Relaxed structures from a DFT study of an adlayer of atomic Co on Co/Si-terminated CoSi(100)

They can include metastable forms and reference structures, such as a clean host or a free molecule. Learned potentials proposed many of the starting structures, and made any amorphous part.

A slab (Co49Si48, net moment 1.8 μB), relaxed in rev-vdW-DF2 with the first 48 atoms held:
97
Lattice="12.4992 0 0 -3.1248 9.3744 0 0 0 22.5" pbc="T T F"
Co 0 2.219 6
Co 6.25 2.219 6
Co 3.125 5.344 6
Co 9.374 5.344 6
Co 0 8.469 6
Co 6.25 8.469 6
Si 0.983 0 6.055
Si 7.232 0 6.055
Si 4.107 3.125 6.055
Si 10.357 3.125 6.055
Si 0.983 6.25 6.055
Si 7.232 6.25 6.055
Si 4.687 0.58 6.874
Si 10.937 0.58 6.874
Co 2.468 1.562 6.929
Co 8.718 1.562 6.929
Si 1.562 3.704 6.874
Si 7.812 3.704 6.874
Co -0.657 4.687 6.929
Co 5.593 4.687 6.929
Si -1.562 6.829 6.874
Si 4.687 6.829 6.874
Co 2.468 7.812 6.929
Co 8.718 7.812 6.929
Co 4.687 2.468 8.21
Co 10.937 2.468 8.21
Co 1.562 5.593 8.21
Co 7.812 5.593 8.21
Co -1.562 8.718 8.21
Co 4.687 8.718 8.21
Si 0.58 1.562 8.264
Si 6.829 1.562 8.264
Si 3.704 4.687 8.264
Si 9.954 4.687 8.264
Si 0.58 7.812 8.264
Si 6.829 7.812 8.264
Co 5.344 0 9.139
Co 11.594 0 9.139
Si 3.125 0.983 9.084
Si 9.374 0.983 9.084
Co 2.219 3.125 9.139
Co 8.469 3.125 9.139
Si 0 4.107 9.084
Si 6.25 4.107 9.084
Co -0.906 6.25 9.139
Co 5.344 6.25 9.139
Si 3.125 7.232 9.084
Si 9.374 7.232 9.084
Co 0.006 2.215 10.422
Co 6.272 2.213 10.416
Co 3.137 5.34 10.431
Co 9.387 5.343 10.427
Co 0.008 8.469 10.427
Co 6.257 8.462 10.428
Si 0.979 0 10.498
Si 4.12 3.103 10.462
Si 10.359 3.124 10.499
Si 0.982 6.263 10.492
Si 7.234 6.254 10.492
Si 4.108 9.371 10.494
Si 4.684 0.568 11.294
Si 10.939 0.569 11.306
Co 2.473 1.548 11.31
Co 8.738 1.538 11.309
Si 1.549 3.688 11.298
Si 7.826 3.695 11.306
Co -0.646 4.664 11.319
Co 5.638 4.661 11.293
Si -1.559 6.825 11.304
Si 4.684 6.818 11.338
Co 2.488 7.795 11.337
Co 8.728 7.787 11.315
Co 4.739 2.474 12.582
Co 10.994 2.489 12.622
Si 3.778 4.593 12.633
Co 1.573 5.585 12.599
Co 7.85 5.615 12.615
Co -1.518 8.748 12.619
Co 4.733 8.746 12.615
Si 6.868 1.559 12.842
Si 9.984 4.678 12.849
Si 0.609 7.814 12.847
Si 0.623 1.556 12.866
Si 6.837 7.772 12.856
Co 5.308 0.015 13.41
Co 2.223 3.127 13.434
Co 8.469 3.078 13.408
Co -0.915 6.21 13.408
Co 8.455 9.322 13.405
Si 9.47 0.946 13.475
Si 3.196 0.982 13.488
Si 0.084 4.082 13.508
Si 6.353 4.066 13.497
Co 5.297 6.162 13.485
Si 9.467 7.199 13.473
Si 3.194 7.364 13.601
Co 3.074 5.37 14.524

A slab (Co49Si48, net moment 1.8 μB), relaxed in rev-vdW-DF2 with the first 48 atoms held:
97
Lattice="12.4992 0 0 -3.1248 9.3744 0 0 0 22.5" pbc="T T F"
Co 0 2.219 6
Co 6.25 2.219 6
Co 3.125 5.344 6
Co 9.374 5.344 6
Co 0 8.469 6
Co 6.25 8.469 6
Si 0.983 0 6.055
Si 7.232 0 6.055
Si 4.107 3.125 6.055
Si 10.357 3.125 6.055
Si 0.983 6.25 6.055
Si 7.232 6.25 6.055
Si 4.687 0.58 6.874
Si 10.937 0.58 6.874
Co 2.468 1.562 6.929
Co 8.718 1.562 6.929
Si 1.562 3.704 6.874
Si 7.812 3.704 6.874
Co -0.657 4.687 6.929
Co 5.593 4.687 6.929
Si -1.562 6.829 6.874
Si 4.687 6.829 6.874
Co 2.468 7.812 6.929
Co 8.718 7.812 6.929
Co 4.687 2.468 8.21
Co 10.937 2.468 8.21
Co 1.562 5.593 8.21
Co 7.812 5.593 8.21
Co -1.562 8.718 8.21
Co 4.687 8.718 8.21
Si 0.58 1.562 8.264
Si 6.829 1.562 8.264
Si 3.704 4.687 8.264
Si 9.954 4.687 8.264
Si 0.58 7.812 8.264
Si 6.829 7.812 8.264
Co 5.344 0 9.139
Co 11.594 0 9.139
Si 3.125 0.983 9.084
Si 9.374 0.983 9.084
Co 2.219 3.125 9.139
Co 8.469 3.125 9.139
Si 0 4.107 9.084
Si 6.25 4.107 9.084
Co -0.906 6.25 9.139
Co 5.344 6.25 9.139
Si 3.125 7.232 9.084
Si 9.374 7.232 9.084
Co 0.008 2.219 10.425
Co 6.263 2.211 10.425
Co 3.146 5.346 10.418
Co 9.382 5.34 10.421
Co 0.011 8.47 10.428
Co 6.261 8.465 10.425
Si 0.978 0.011 10.481
Si 4.112 3.123 10.491
Si 10.358 3.127 10.5
Si 0.991 6.248 10.482
Si 7.232 6.248 10.496
Si 4.108 9.367 10.499
Si 4.707 0.578 11.312
Si 10.941 0.575 11.304
Co 2.486 1.548 11.306
Co 8.735 1.533 11.313
Si 1.56 3.679 11.303
Si 7.824 3.691 11.302
Co -0.641 4.668 11.321
Co 5.623 4.658 11.306
Si -1.568 6.815 11.303
Si 4.69 6.818 11.313
Co 2.492 7.786 11.334
Co 8.731 7.787 11.31
Co 4.731 2.484 12.613
Co 10.99 2.499 12.621
Co 1.649 5.568 12.572
Co 7.872 5.609 12.615
Co 4.736 8.737 12.621
Co -1.552 8.763 12.588
Si 0.543 7.901 12.726
Si 6.848 1.522 12.845
Si 3.765 4.662 12.825
Si 6.865 7.797 12.844
Si 0.611 1.569 12.857
Si 10.001 4.676 12.859
Co 2.21 3.092 13.426
Co 8.464 3.067 13.402
Co -0.892 6.227 13.429
Co 5.363 6.189 13.405
Co 8.465 9.331 13.403
Si 9.477 0.946 13.474
Si 3.19 0.983 13.504
Si 0.106 4.112 13.532
Si 6.356 4.059 13.467
Si 9.468 7.202 13.477
Co 2.17 9.313 13.478
Si 3.294 7.209 13.576
Co 1.277 6.825 14.514

A slab (Co54Si48, net moment 10.4 μB), relaxed in rev-vdW-DF2 with the first 48 atoms held:
102
Lattice="12.4992 0 0 -3.1248 9.3744 0 0 0 22.5" pbc="T T F"
Co 0 2.219 6
Co 6.25 2.219 6
Co 3.125 5.344 6
Co 9.374 5.344 6
Co 0 8.469 6
Co 6.25 8.469 6
Si 0.983 0 6.055
Si 7.232 0 6.055
Si 4.107 3.125 6.055
Si 10.357 3.125 6.055
Si 0.983 6.25 6.055
Si 7.232 6.25 6.055
Si 4.687 0.58 6.874
Si 10.937 0.58 6.874
Co 2.468 1.562 6.929
Co 8.718 1.562 6.929
Si 1.562 3.704 6.874
Si 7.812 3.704 6.874
Co -0.657 4.687 6.929
Co 5.593 4.687 6.929
Si -1.562 6.829 6.874
Si 4.687 6.829 6.874
Co 2.468 7.812 6.929
Co 8.718 7.812 6.929
Co 4.687 2.468 8.21
Co 10.937 2.468 8.21
Co 1.562 5.593 8.21
Co 7.812 5.593 8.21
Co -1.562 8.718 8.21
Co 4.687 8.718 8.21
Si 0.58 1.562 8.264
Si 6.829 1.562 8.264
Si 3.704 4.687 8.264
Si 9.954 4.687 8.264
Si 0.58 7.812 8.264
Si 6.829 7.812 8.264
Co 5.344 0 9.139
Co 11.594 0 9.139
Si 3.125 0.983 9.084
Si 9.374 0.983 9.084
Co 2.219 3.125 9.139
Co 8.469 3.125 9.139
Si 0 4.107 9.084
Si 6.25 4.107 9.084
Co -0.906 6.25 9.139
Co 5.344 6.25 9.139
Si 3.125 7.232 9.084
Si 9.374 7.232 9.084
Co 0.031 2.207 10.422
Co 6.238 2.221 10.413
Co 3.123 5.336 10.421
Co 9.404 5.344 10.42
Si 7.245 6.248 10.448
Co 0.014 8.457 10.421
Co 6.249 8.46 10.419
Si 7.229 0.002 10.478
Si 4.099 3.138 10.501
Si 10.375 3.11 10.466
Si 0.984 6.245 10.504
Si -2.131 9.35 10.478
Si 10.899 0.548 11.343
Si 4.686 0.561 11.321
Co 2.517 1.524 11.308
Co 8.72 1.559 11.299
Si 1.568 3.685 11.342
Si 7.81 3.669 11.302
Co -0.599 4.663 11.325
Co 5.585 4.683 11.333
Si -1.542 6.809 11.341
Si 4.657 6.793 11.31
Co 2.459 7.79 11.327
Co 8.766 7.801 11.343
Co 10.991 2.432 12.546
Co 7.818 5.554 12.519
Co 4.72 2.517 12.627
Si 9.993 4.654 12.64
Co 1.634 5.62 12.642
Si 6.844 7.802 12.596
Co -1.503 8.714 12.626
Co 4.666 8.684 12.582
Si 0.646 1.467 12.664
Si 6.825 1.635 12.658
Si 3.745 4.677 12.897
Si 0.621 7.794 12.902
Si 3.237 0.939 13.514
Co 2.2 3.036 13.475
Co -0.966 6.199 13.513
Co 5.348 6.258 13.492
Si 3.187 7.201 13.536
Co 2.264 9.359 13.451
Co 8.436 3.134 13.552
Si 6.314 4.143 13.578
Co 8.407 9.363 13.567
Si 0.204 4.206 13.67
Si 9.533 7.35 13.713
Si 9.968 1.575 14.452
Co 6.126 8.783 14.502
Co 7.627 0.919 14.576
Co -0.075 2.156 14.628
Co 9.056 5.309 14.625
Co 7.439 6.943 14.627
Co 10.712 3.753 14.652

A slab (Co54Si48, net moment 12.3 μB), relaxed in rev-vdW-DF2 with the first 48 atoms held:
102
Lattice="12.4992 0 0 -3.1248 9.3744 0 0 0 22.5" pbc="T T F"
Co 0 2.219 6
Co 6.25 2.219 6
Co 3.125 5.344 6
Co 9.374 5.344 6
Co 0 8.469 6
Co 6.25 8.469 6
Si 0.983 0 6.055
Si 7.232 0 6.055
Si 4.107 3.125 6.055
Si 10.357 3.125 6.055
Si 0.983 6.25 6.055
Si 7.232 6.25 6.055
Si 4.687 0.58 6.874
Si 10.937 0.58 6.874
Co 2.468 1.562 6.929
Co 8.718 1.562 6.929
Si 1.562 3.704 6.874
Si 7.812 3.704 6.874
Co -0.657 4.687 6.929
Co 5.593 4.687 6.929
Si -1.562 6.829 6.874
Si 4.687 6.829 6.874
Co 2.468 7.812 6.929
Co 8.718 7.812 6.929
Co 4.687 2.468 8.21
Co 10.937 2.468 8.21
Co 1.562 5.593 8.21
Co 7.812 5.593 8.21
Co -1.562 8.718 8.21
Co 4.687 8.718 8.21
Si 0.58 1.562 8.264
Si 6.829 1.562 8.264
Si 3.704 4.687 8.264
Si 9.954 4.687 8.264
Si 0.58 7.812 8.264
Si 6.829 7.812 8.264
Co 5.344 0 9.139
Co 11.594 0 9.139
Si 3.125 0.983 9.084
Si 9.374 0.983 9.084
Co 2.219 3.125 9.139
Co 8.469 3.125 9.139
Si 0 4.107 9.084
Si 6.25 4.107 9.084
Co -0.906 6.25 9.139
Co 5.344 6.25 9.139
Si 3.125 7.232 9.084
Si 9.374 7.232 9.084
Co 0.014 2.208 10.427
Co 6.262 2.22 10.414
Co 3.139 5.332 10.427
Co 9.387 5.344 10.414
Co 0.013 8.469 10.414
Co 6.264 8.457 10.427
Si 4.11 3.121 10.474
Si 10.365 3.114 10.479
Si 0.99 6.239 10.479
Si 7.234 6.246 10.473
Si -2.14 9.371 10.474
Si 4.115 9.365 10.479
Si 4.718 0.558 11.321
Co 2.516 1.541 11.313
Co 8.722 1.548 11.301
Si 7.843 3.683 11.321
Co -0.652 4.673 11.301
Co 5.642 4.666 11.313
Si -1.531 6.808 11.32
Co 2.472 7.798 11.3
Co 8.766 7.79 11.313
Si 10.89 0.53 11.369
Si 1.515 3.654 11.369
Si 4.64 6.779 11.369
Co 10.972 2.425 12.559
Co 4.722 2.479 12.59
Co 1.596 5.551 12.559
Co 7.846 5.604 12.59
Co -1.527 8.728 12.59
Co 4.721 8.675 12.558
Si 0.661 1.504 12.693
Si 6.836 1.629 12.711
Si 3.785 4.629 12.691
Si 9.96 4.755 12.711
Si 6.91 7.754 12.691
Si 0.587 7.878 12.711
Si 3.213 0.968 13.534
Co 2.226 3.098 13.526
Co 8.5 3.075 13.505
Si 6.337 4.093 13.534
Co -0.875 6.199 13.505
Co 5.351 6.222 13.526
Si 9.463 7.218 13.534
Co 2.25 9.324 13.505
Co 8.476 9.346 13.525
Si 10.001 1.48 14.426
Si 0.626 4.605 14.426
Si 3.753 7.731 14.427
Co 7.714 0.745 14.553
Co -0.081 2.325 14.597
Co 10.836 3.871 14.552
Co 3.046 5.448 14.596
Co 1.466 6.995 14.553
Co 6.169 8.572 14.597

A slab (Co54Si48, net moment 9.5 μB), relaxed in rev-vdW-DF2 with the first 48 atoms held:
102
Lattice="12.4992 0 0 -3.1248 9.3744 0 0 0 22.5" pbc="T T F"
Co 0 2.219 6
Co 6.25 2.219 6
Co 3.125 5.344 6
Co 9.374 5.344 6
Co 0 8.469 6
Co 6.25 8.469 6
Si 0.983 0 6.055
Si 7.232 0 6.055
Si 4.107 3.125 6.055
Si 10.357 3.125 6.055
Si 0.983 6.25 6.055
Si 7.232 6.25 6.055
Si 4.687 0.58 6.874
Si 10.937 0.58 6.874
Co 2.468 1.562 6.929
Co 8.718 1.562 6.929
Si 1.562 3.704 6.874
Si 7.812 3.704 6.874
Co -0.657 4.687 6.929
Co 5.593 4.687 6.929
Si -1.562 6.829 6.874
Si 4.687 6.829 6.874
Co 2.468 7.812 6.929
Co 8.718 7.812 6.929
Co 4.687 2.468 8.21
Co 10.937 2.468 8.21
Co 1.562 5.593 8.21
Co 7.812 5.593 8.21
Co -1.562 8.718 8.21
Co 4.687 8.718 8.21
Si 0.58 1.562 8.264
Si 6.829 1.562 8.264
Si 3.704 4.687 8.264
Si 9.954 4.687 8.264
Si 0.58 7.812 8.264
Si 6.829 7.812 8.264
Co 5.344 0 9.139
Co 11.594 0 9.139
Si 3.125 0.983 9.084
Si 9.374 0.983 9.084
Co 2.219 3.125 9.139
Co 8.469 3.125 9.139
Si 0 4.107 9.084
Si 6.25 4.107 9.084
Co -0.906 6.25 9.139
Co 5.344 6.25 9.139
Si 3.125 7.232 9.084
Si 9.374 7.232 9.084
Co 0.011 2.216 10.424
Co 6.254 2.207 10.421
Co 3.154 5.334 10.41
Co 9.374 5.345 10.406
Co 0.021 8.462 10.435
Co 6.251 8.466 10.421
Si 7.228 -0.001 10.506
Si 4.107 3.115 10.496
Si 10.362 3.129 10.468
Si 1.003 6.226 10.467
Si 7.219 6.258 10.478
Si -2.126 9.365 10.48
Si 10.917 0.546 11.316
Co 2.519 1.543 11.332
Co 8.715 1.536 11.326
Si 1.552 3.685 11.346
Si 7.807 3.667 11.307
Co 5.615 4.65 11.311
Co -0.641 4.69 11.31
Si -1.552 6.802 11.307
Si 4.691 6.811 11.312
Co 2.522 7.783 11.313
Co 8.706 7.812 11.314
Si 4.691 0.567 11.361
Si 0.594 1.591 12.602
Co 10.916 2.433 12.565
Co 4.772 2.508 12.631
Si 9.961 4.726 12.643
Co 1.663 5.575 12.563
Co 7.818 5.6 12.573
Co -1.584 8.65 12.609
Co 4.748 8.736 12.635
Si 0.639 7.762 12.65
Si 3.753 4.662 12.836
Si 6.884 1.536 12.886
Si 6.861 7.849 12.869
Co 5.364 6.194 13.398
Co 11.628 0.016 13.527
Si 9.452 0.958 13.549
Co 2.133 3.129 13.547
Co 8.514 3.099 13.454
Si 6.36 4.06 13.492
Si 9.271 7.11 13.451
Co 2.21 9.313 13.498
Co -0.991 6.299 13.587
Si 3.288 7.204 13.587
Si 3.463 1.256 13.907
Si 0.458 4.652 14.287
Co -0.189 2.499 14.54
Co 1.344 0.842 14.59
Co 10.664 4.033 14.602
Co -0.075 8.53 14.61
Co 1.357 6.775 14.668
Co -2.227 8.072 15.129

A slab (Co54Si48, net moment 10.7 μB), relaxed in rev-vdW-DF2 with the first 48 atoms held:
102
Lattice="12.4992 0 0 -3.1248 9.3744 0 0 0 22.5" pbc="T T F"
Co 0 2.219 6
Co 6.25 2.219 6
Co 3.125 5.344 6
Co 9.374 5.344 6
Co 0 8.469 6
Co 6.25 8.469 6
Si 0.983 0 6.055
Si 7.232 0 6.055
Si 4.107 3.125 6.055
Si 10.357 3.125 6.055
Si 0.983 6.25 6.055
Si 7.232 6.25 6.055
Si 4.687 0.58 6.874
Si 10.937 0.58 6.874
Co 2.468 1.562 6.929
Co 8.718 1.562 6.929
Si 1.562 3.704 6.874
Si 7.812 3.704 6.874
Co -0.657 4.687 6.929
Co 5.593 4.687 6.929
Si -1.562 6.829 6.874
Si 4.687 6.829 6.874
Co 2.468 7.812 6.929
Co 8.718 7.812 6.929
Co 4.687 2.468 8.21
Co 10.937 2.468 8.21
Co 1.562 5.593 8.21
Co 7.812 5.593 8.21
Co -1.562 8.718 8.21
Co 4.687 8.718 8.21
Si 0.58 1.562 8.264
Si 6.829 1.562 8.264
Si 3.704 4.687 8.264
Si 9.954 4.687 8.264
Si 0.58 7.812 8.264
Si 6.829 7.812 8.264
Co 5.344 0 9.139
Co 11.594 0 9.139
Si 3.125 0.983 9.084
Si 9.374 0.983 9.084
Co 2.219 3.125 9.139
Co 8.469 3.125 9.139
Si 0 4.107 9.084
Si 6.25 4.107 9.084
Co -0.906 6.25 9.139
Co 5.344 6.25 9.139
Si 3.125 7.232 9.084
Si 9.374 7.232 9.084
Co 0.01 2.2 10.41
Co 6.261 2.207 10.422
Co 9.399 5.338 10.428
Co 3.114 5.351 10.412
Co 0.004 8.468 10.42
Co 6.28 8.468 10.408
Si 4.119 3.114 10.456
Si 10.363 3.102 10.48
Si 0.973 6.282 10.488
Si 7.243 6.254 10.475
Si -2.137 9.361 10.513
Si 4.116 9.354 10.464
Si 4.671 0.535 11.322
Si 10.963 0.557 11.314
Co 2.463 1.541 11.326
Co 8.764 1.544 11.322
Si 1.541 3.657 11.303
Si 7.783 3.678 11.348
Co -0.64 4.649 11.304
Co 5.61 4.688 11.287
Co 8.776 7.783 11.333
Si -1.554 6.81 11.352
Si 4.665 6.802 11.354
Co 2.474 7.806 11.353
Co 4.776 8.711 12.543
Si 6.873 1.574 12.634
Co 4.673 2.45 12.563
Co 10.995 2.447 12.615
Si 3.707 4.702 12.567
Co 1.525 5.539 12.564
Co 7.85 5.573 12.553
Si 10.02 4.586 12.701
Si 6.845 7.828 12.693
Co -1.457 8.743 12.65
Si 0.635 1.553 12.903
Si 0.689 7.777 12.91
Co 5.328 0.092 13.516
Si 3.182 0.98 13.537
Co 2.254 3.131 13.477
Co 8.449 3.089 13.53
Si 0.068 4.045 13.528
Co -0.917 6.167 13.484
Co 8.441 9.333 13.46
Si 9.498 0.96 13.607
Co 5.284 6.215 13.615
Si 9.58 7.361 13.69
Si 3.534 7.756 14.188
Si 6.877 4.631 14.426
Co 4.573 4.003 14.504
Co 2.904 5.637 14.462
Co 7.515 0.543 14.64
Co 6.177 2.421 14.573
Co 9.229 5.343 14.628
Co 7.515 6.941 14.636

A slab (Co57Si48, net moment 15.4 μB), relaxed in rev-vdW-DF2 with the first 48 atoms held:
105
Lattice="12.4992 0 0 -3.1248 9.3744 0 0 0 22.5" pbc="T T F"
Co 0 2.219 6
Co 6.25 2.219 6
Co 3.125 5.344 6
Co 9.374 5.344 6
Co 0 8.469 6
Co 6.25 8.469 6
Si 0.983 0 6.055
Si 7.232 0 6.055
Si 4.107 3.125 6.055
Si 10.357 3.125 6.055
Si 0.983 6.25 6.055
Si 7.232 6.25 6.055
Si 4.687 0.58 6.874
Si 10.937 0.58 6.874
Co 2.468 1.562 6.929
Co 8.718 1.562 6.929
Si 1.562 3.704 6.874
Si 7.812 3.704 6.874
Co -0.657 4.687 6.929
Co 5.593 4.687 6.929
Si -1.562 6.829 6.874
Si 4.687 6.829 6.874
Co 2.468 7.812 6.929
Co 8.718 7.812 6.929
Co 4.687 2.468 8.21
Co 10.937 2.468 8.21
Co 1.562 5.593 8.21
Co 7.812 5.593 8.21
Co -1.562 8.718 8.21
Co 4.687 8.718 8.21
Si 0.58 1.562 8.264
Si 6.829 1.562 8.264
Si 3.704 4.687 8.264
Si 9.954 4.687 8.264
Si 0.58 7.812 8.264
Si 6.829 7.812 8.264
Co 5.344 0 9.139
Co 11.594 0 9.139
Si 3.125 0.983 9.084
Si 9.374 0.983 9.084
Co 2.219 3.125 9.139
Co 8.469 3.125 9.139
Si 0 4.107 9.084
Si 6.25 4.107 9.084
Co -0.906 6.25 9.139
Co 5.344 6.25 9.139
Si 3.125 7.232 9.084
Si 9.374 7.232 9.084
Co 0.024 2.207 10.419
Co 6.24 2.217 10.423
Co 3.12 5.343 10.418
Co 9.405 5.336 10.42
Co 0.014 8.459 10.414
Co 6.259 8.458 10.419
Si 4.105 3.128 10.494
Si 10.368 3.112 10.472
Si 7.245 6.231 10.463
Si 0.98 6.255 10.492
Si -2.136 9.347 10.464
Si 4.116 9.371 10.463
Si 4.683 0.549 11.317
Si 10.903 0.547 11.348
Co 2.488 1.536 11.322
Co 8.735 1.563 11.296
Si 1.563 3.68 11.348
Co -0.599 4.652 11.326
Co 5.59 4.684 11.313
Si -1.545 6.786 11.333
Si 4.685 6.809 11.31
Co 2.458 7.81 11.333
Co 8.763 7.792 11.331
Si 7.78 3.67 11.358
Co 7.848 5.565 12.542
Si 6.849 1.572 12.604
Co 4.643 2.419 12.637
Co 11.001 2.434 12.559
Co 1.602 5.636 12.621
Si 6.858 7.813 12.619
Co -1.529 8.685 12.594
Co 4.664 8.694 12.574
Si 0.639 1.472 12.664
Si 10.003 4.64 12.665
Si 3.702 4.769 12.668
Si 0.623 7.769 12.892
Co 5.356 0.013 13.523
Si 3.099 0.78 13.475
Co -0.951 6.177 13.512
Co 5.314 6.319 13.545
Co 8.431 9.353 13.547
Co 2.294 3.074 13.567
Co 8.473 3.103 13.631
Si 3.163 7.242 13.566
Si 0.214 4.19 13.668
Si 9.531 7.321 13.68
Si 6.817 4.707 14.434
Si 10.037 1.509 14.465
Co 6.131 8.703 14.547
Co 7.715 0.91 14.567
Co 6.15 2.524 14.559
Co 4.505 4.142 14.611
Co 0.011 2.153 14.65
Co 10.746 3.699 14.686
Co 9.157 5.309 14.675
Co 7.508 6.941 14.666
Co 3.995 1.972 15.078

A slab (Co57Si48, net moment 16 μB), relaxed in rev-vdW-DF2 with the first 48 atoms held:
105
Lattice="12.4992 0 0 -3.1248 9.3744 0 0 0 22.5" pbc="T T F"
Co 0 2.219 6
Co 6.25 2.219 6
Co 3.125 5.344 6
Co 9.374 5.344 6
Co 0 8.469 6
Co 6.25 8.469 6
Si 0.983 0 6.055
Si 7.232 0 6.055
Si 4.107 3.125 6.055
Si 10.357 3.125 6.055
Si 0.983 6.25 6.055
Si 7.232 6.25 6.055
Si 4.687 0.58 6.874
Si 10.937 0.58 6.874
Co 2.468 1.562 6.929
Co 8.718 1.562 6.929
Si 1.562 3.704 6.874
Si 7.812 3.704 6.874
Co -0.657 4.687 6.929
Co 5.593 4.687 6.929
Si -1.562 6.829 6.874
Si 4.687 6.829 6.874
Co 2.468 7.812 6.929
Co 8.718 7.812 6.929
Co 4.687 2.468 8.21
Co 10.937 2.468 8.21
Co 1.562 5.593 8.21
Co 7.812 5.593 8.21
Co -1.562 8.718 8.21
Co 4.687 8.718 8.21
Si 0.58 1.562 8.264
Si 6.829 1.562 8.264
Si 3.704 4.687 8.264
Si 9.954 4.687 8.264
Si 0.58 7.812 8.264
Si 6.829 7.812 8.264
Co 5.344 0 9.139
Co 11.594 0 9.139
Si 3.125 0.983 9.084
Si 9.374 0.983 9.084
Co 2.219 3.125 9.139
Co 8.469 3.125 9.139
Si 0 4.107 9.084
Si 6.25 4.107 9.084
Co -0.906 6.25 9.139
Co 5.344 6.25 9.139
Si 3.125 7.232 9.084
Si 9.374 7.232 9.084
Co 0.007 2.217 10.406
Co 6.269 2.21 10.424
Co 9.395 5.334 10.424
Co 3.148 5.351 10.411
Co 6.251 8.449 10.413
Co 0.016 8.464 10.425
Si 4.119 3.114 10.466
Si 10.36 3.135 10.461
Si 7.246 6.23 10.489
Si 0.985 6.255 10.475
Si -2.132 9.354 10.459
Si 4.109 9.356 10.474
Si 10.943 0.517 11.3
Co 8.736 1.535 11.305
Co 2.478 1.565 11.294
Co -0.618 4.676 11.309
Co 5.63 4.67 11.293
Co 2.524 7.801 11.347
Co 8.714 7.79 11.302
Si 4.656 0.543 11.357
Si 1.545 3.68 11.361
Si 7.792 3.662 11.374
Si -1.618 6.763 11.407
Si 4.715 6.796 11.351
Co 10.908 2.376 12.53
Co 1.628 5.595 12.542
Co -1.567 8.694 12.544
Si 0.594 1.584 12.6
Co 4.72 2.42 12.555
Si 3.762 4.665 12.624
Co 7.903 5.55 12.579
Co 4.746 8.733 12.608
Si 6.898 1.517 12.679
Si 10.134 4.571 12.743
Si 0.603 7.851 12.66
Si 6.855 7.855 12.735
Co 11.593 0.005 13.547
Co 8.513 3.089 13.538
Co 5.323 0.008 13.57
Si 9.426 0.946 13.554
Co 5.399 6.155 13.573
Co -0.909 6.293 13.637
Co 2.213 3.116 13.653
Si 3.32 7.361 13.675
Si 3.722 1.498 14.423
Co -0.237 2.691 14.412
Si 6.942 4.575 14.443
Si 0.645 4.753 14.443
Co 4.681 3.823 14.53
Si -2.524 7.818 14.452
Co 1.314 0.928 14.592
Co 6.252 2.255 14.637
Co 9.352 5.464 14.598
Co 7.738 6.979 14.579
Co -0.212 8.695 14.615
Co 2.999 5.352 14.661
Co 1.302 6.988 14.674

A slab (Co57Si48, net moment 14.9 μB), relaxed in rev-vdW-DF2 with the first 48 atoms held:
105
Lattice="12.4992 0 0 -3.1248 9.3744 0 0 0 22.5" pbc="T T F"
Co 0 2.219 6
Co 6.25 2.219 6
Co 3.125 5.344 6
Co 9.374 5.344 6
Co 0 8.469 6
Co 6.25 8.469 6
Si 0.983 0 6.055
Si 7.232 0 6.055
Si 4.107 3.125 6.055
Si 10.357 3.125 6.055
Si 0.983 6.25 6.055
Si 7.232 6.25 6.055
Si 4.687 0.58 6.874
Si 10.937 0.58 6.874
Co 2.468 1.562 6.929
Co 8.718 1.562 6.929
Si 1.562 3.704 6.874
Si 7.812 3.704 6.874
Co -0.657 4.687 6.929
Co 5.593 4.687 6.929
Si -1.562 6.829 6.874
Si 4.687 6.829 6.874
Co 2.468 7.812 6.929
Co 8.718 7.812 6.929
Co 4.687 2.468 8.21
Co 10.937 2.468 8.21
Co 1.562 5.593 8.21
Co 7.812 5.593 8.21
Co -1.562 8.718 8.21
Co 4.687 8.718 8.21
Si 0.58 1.562 8.264
Si 6.829 1.562 8.264
Si 3.704 4.687 8.264
Si 9.954 4.687 8.264
Si 0.58 7.812 8.264
Si 6.829 7.812 8.264
Co 5.344 0 9.139
Co 11.594 0 9.139
Si 3.125 0.983 9.084
Si 9.374 0.983 9.084
Co 2.219 3.125 9.139
Co 8.469 3.125 9.139
Si 0 4.107 9.084
Si 6.25 4.107 9.084
Co -0.906 6.25 9.139
Co 5.344 6.25 9.139
Si 3.125 7.232 9.084
Si 9.374 7.232 9.084
Co -0.008 2.215 10.416
Co 6.279 2.213 10.423
Co 3.131 5.336 10.412
Co 9.393 5.338 10.41
Co -0.007 8.461 10.414
Co 6.279 8.458 10.42
Si 0.979 -0.001 10.48
Si 4.122 3.106 10.456
Si 10.349 3.13 10.501
Si 0.991 6.24 10.461
Si 7.245 6.223 10.481
Si 4.122 9.365 10.471
Co 8.781 1.533 11.334
Co 2.461 1.558 11.297
Si 1.562 3.667 11.309
Co -0.652 4.676 11.324
Co 5.631 4.674 11.304
Si -1.583 6.784 11.328
Co 2.491 7.806 11.294
Co 8.748 7.776 11.33
Si 4.652 0.534 11.354
Si 10.941 0.554 11.354
Si 7.803 3.662 11.369
Si 4.669 6.789 11.357
Co 4.699 2.416 12.532
Co 4.738 8.683 12.549
Si 6.87 1.549 12.648
Co 10.985 2.523 12.632
Si 3.736 4.672 12.586
Co 1.56 5.545 12.567
Co 7.925 5.544 12.581
Si 0.609 7.811 12.58
Co -1.567 8.681 12.588
Si 0.583 1.597 12.675
Si 6.913 7.747 12.693
Si 10.032 4.676 12.889
Co -0.842 6.255 13.503
Co 8.514 9.335 13.512
Co 5.316 0.001 13.645
Co 2.203 3.147 13.552
Co 8.425 3.069 13.553
Si 0.056 4.096 13.556
Co 5.314 6.203 13.62
Si 9.6 1.069 13.699
Si 9.53 7.216 13.661
Si 6.748 4.503 14.288
Si 3.751 7.778 14.448
Si 3.724 1.617 14.471
Co 3.003 5.581 14.539
Co -0.119 8.8 14.509
Co 1.382 0.936 14.618
Co 6.08 2.311 14.617
Co 4.487 3.902 14.566
Co 1.441 7.157 14.554
Co 7.583 0.636 14.665
Co 7.601 6.646 14.715
Co 6.118 8.383 14.673
